Relaxed point defects in SrCN2 (R-3m)

Each is one defect in a periodic cell, named by the atoms that it adds and removes. Nearby atoms may have rearranged, and its site needn't be the most stable one. Unless it was free, the lattice is the bulk crystal's, which may come from another functional.

One interstitial H atom (C3HN6Sr3, net moment 1 μB), relaxed in r2SCAN with the lattice free:
13
Lattice="0.0001 2.4915 -5.0644 -0.0001 6.8933 -0.2757 6.0147 -3.4465 0.138" pbc="T T T"
Sr 4.018 2.459 -4.821
Sr 5.949 -0.988 -4.683
N 1.977 1.292 -3.691
N 0.046 4.845 -3.748
N 3.907 4.846 -3.748
C 1.977 1.507 -2.459
C 3.974 4.703 -2.528
C 5.994 1.256 -2.39
H 1.977 -0.198 -1.567
N 1.977 0.81 -1.308
N 4.04 4.557 -1.309
N 5.927 1.11 -1.171
Sr 1.976 3.339 -0.182
